Relaxed structures: Im-3m Nb(110) on Pnnm OsP2(101)

9 cells of Nb(110) on 2 of OsP2(101), with [1-11] along [11-1]; the film is strained by +3.1% and −2.8% in the plane and −0.1% along its normal. The learned potential PET-MAD placed the film on the substrate, for up to three pairs of terminations. DFT then relaxed up to 6 Å on each side of the interface, with the rest of the substrate held and the rest of the film rigid, and the same atoms of each slab alone.

The interface (Nb45Os36P72), relaxed in r2SCAN+rVV10:
153
Lattice="5.8719 5.8946 0 -5.8719 5.8946 0 0 0 46.08" pbc="T T F"
P -0.726 3.721 6.97
P -3.664 5.129 6.965
P 2.208 5.129 6.965
P -0.726 9.616 6.97
Os -2.878 3.023 7.374
Os 2.994 3.023 7.374
Os 0.06 5.828 7.376
Os 0.06 11.723 7.376
P 0.787 2.197 7.48
P -2.147 6.655 7.481
P 3.725 6.655 7.481
P 0.787 8.091 7.48
P -2.217 3.693 9.402
P 3.655 3.693 9.402
P 0.72 5.153 9.403
P 0.72 11.048 9.403
Os 1.428 2.942 9.819
Os -1.505 5.903 9.821
Os 4.367 5.903 9.821
Os 1.428 8.837 9.819
P -0.774 2.198 10.213
P -3.706 6.647 10.212
P 2.166 6.647 10.212
P -0.774 8.093 10.213
P -3.682 3.696 11.911
P 2.19 3.696 11.911
P -0.746 5.146 11.911
P 5.126 5.146 11.911
Os -0.029 2.947 12.324
Os -2.964 5.895 12.324
Os 2.908 5.895 12.324
Os -0.029 8.842 12.324
P 0.689 0.748 12.738
P 0.689 6.643 12.738
P -2.247 8.094 12.738
P 3.625 8.094 12.738
P 0.727 3.696 14.451
P -2.209 5.146 14.451
P 3.663 5.146 14.451
P 0.727 9.59 14.451
Os -1.492 2.947 14.864
Os -4.428 5.895 14.864
Os 1.444 5.895 14.864
Os -1.492 8.842 14.864
P 2.162 2.199 15.277
P -0.774 6.643 15.277
P 5.098 6.643 15.277
P 2.162 8.094 15.277
P -0.736 3.696 16.991
P -3.672 5.146 16.991
P 2.2 5.146 16.991
P -0.736 9.59 16.991
Os 2.917 2.947 17.404
Os -0.019 5.895 17.404
Os 5.853 5.895 17.404
Os 2.917 8.842 17.404
P 0.698 2.199 17.817
P -2.238 6.643 17.817
P 3.634 6.643 17.817
P 0.698 8.094 17.817
P -2.2 3.696 19.531
P 3.672 3.696 19.531
P 0.736 5.146 19.531
P 0.736 11.041 19.531
Os 1.454 2.947 19.944
Os -1.482 5.895 19.944
Os 4.39 5.895 19.944
Os 1.454 8.842 19.944
P -0.765 2.199 20.357
P -3.701 6.643 20.357
P 2.171 6.643 20.357
P -0.765 8.094 20.357
P -3.663 3.696 22.071
P 2.209 3.696 22.071
P -0.727 5.146 22.071
P -0.727 11.041 22.071
Os -0.01 2.947 22.484
Os -2.946 5.895 22.484
Os 2.926 5.895 22.484
Os -0.01 8.842 22.484
P 0.708 0.748 22.897
P 0.708 6.643 22.897
P -2.228 8.094 22.897
P 3.644 8.094 22.897
P 0.743 3.7 24.609
P -2.205 5.139 24.607
P 3.673 5.147 24.608
P 0.737 9.596 24.617
Os -1.477 2.951 25.032
Os -4.407 5.9 25.031
Os 1.459 5.898 25.033
Os -1.482 8.843 24.998
P 2.186 2.218 25.429
P -0.756 6.645 25.391
P 5.123 6.631 25.429
P 2.19 8.1 25.423
P -0.78 3.729 27.179
P 2.15 5.143 27.238
P -0.77 9.582 27.221
P -3.723 5.111 27.26
Os -0.056 5.923 27.548
Os -0.033 11.743 27.541
Os 2.913 2.944 27.579
Os 2.907 8.839 27.568
P -2.219 6.691 27.844
P 0.737 8.098 27.914
P 0.649 2.216 27.987
P 3.665 6.618 27.965
Nb 3.908 4.732 29.784
Nb -0.841 7.873 29.834
Nb 1.132 9.948 29.795
Nb -1.309 3.395 29.876
Nb 0.686 5.3 30.033
Nb 2.486 7.359 30.032
Nb -0.144 0.845 30.058
Nb 1.919 2.744 30.091
Nb -2.75 5.799 30.09
Nb -0.453 10.219 32.25
Nb 0.207 3.017 32.344
Nb -3.071 3.664 32.265
Nb 2.2 5.013 32.295
Nb -1.088 5.628 32.3
Nb -4.365 6.266 32.328
Nb 4.096 6.954 32.342
Nb 0.808 7.63 32.275
Nb -2.36 8.251 32.297
Nb -0.137 0.733 34.594
Nb 1.82 2.698 34.594
Nb -1.442 3.353 34.594
Nb 3.777 4.663 34.594
Nb 0.515 5.317 34.594
Nb -2.747 5.972 34.594
Nb 2.472 7.282 34.594
Nb -0.79 7.937 34.594
Nb 1.167 9.902 34.594
Nb 0.188 3.027 36.936
Nb -3.074 3.682 36.936
Nb 2.145 4.992 36.936
Nb -1.117 5.647 36.936
Nb -4.379 6.302 36.936
Nb 4.103 6.957 36.936
Nb 0.84 7.612 36.936
Nb -2.422 8.267 36.936
Nb -0.464 10.232 36.936
Nb -0.141 0.736 39.157
Nb 1.816 2.701 39.157
Nb -1.446 3.356 39.157
Nb 3.773 4.666 39.157
Nb 0.511 5.321 39.157
Nb -2.751 5.976 39.157
Nb 2.468 7.286 39.157
Nb -0.794 7.941 39.157
Nb 1.163 9.906 39.157

The strained slab of Im-3m Nb(110) alone (Nb45), relaxed in r2SCAN+rVV10:
45
Lattice="5.8719 5.8946 0 -5.8719 5.8946 0 0 0 22.4" pbc="T T F"
Nb -0.165 0.755 6.596
Nb 1.789 2.715 6.596
Nb -1.472 3.371 6.597
Nb 3.746 4.681 6.595
Nb 0.485 5.338 6.596
Nb -2.776 5.994 6.596
Nb 2.442 7.302 6.598
Nb -0.82 7.958 6.597
Nb 1.136 9.921 6.596
Nb 0.164 3.045 8.851
Nb -3.098 3.7 8.851
Nb 2.122 5.009 8.851
Nb -1.141 5.665 8.851
Nb -4.402 6.319 8.851
Nb 4.079 6.975 8.851
Nb 0.817 7.63 8.851
Nb -2.446 8.285 8.852
Nb -0.489 10.25 8.851
Nb -0.156 0.753 11.2
Nb 1.801 2.718 11.2
Nb -1.461 3.373 11.2
Nb 3.758 4.683 11.2
Nb 0.496 5.338 11.2
Nb -2.766 5.993 11.2
Nb 2.454 7.303 11.2
Nb -0.809 7.958 11.2
Nb 1.149 9.923 11.2
Nb 0.169 3.048 13.542
Nb -3.093 3.703 13.542
Nb 2.127 5.013 13.542
Nb -1.136 5.668 13.542
Nb -4.398 6.323 13.542
Nb 4.084 6.977 13.542
Nb 0.822 7.632 13.542
Nb -2.441 8.287 13.542
Nb -0.483 10.252 13.542
Nb -0.16 0.757 15.763
Nb 1.797 2.722 15.763
Nb -1.465 3.377 15.763
Nb 3.754 4.687 15.763
Nb 0.492 5.342 15.763
Nb -2.77 5.997 15.763
Nb 2.449 7.307 15.763
Nb -0.813 7.962 15.763
Nb 1.145 9.926 15.763
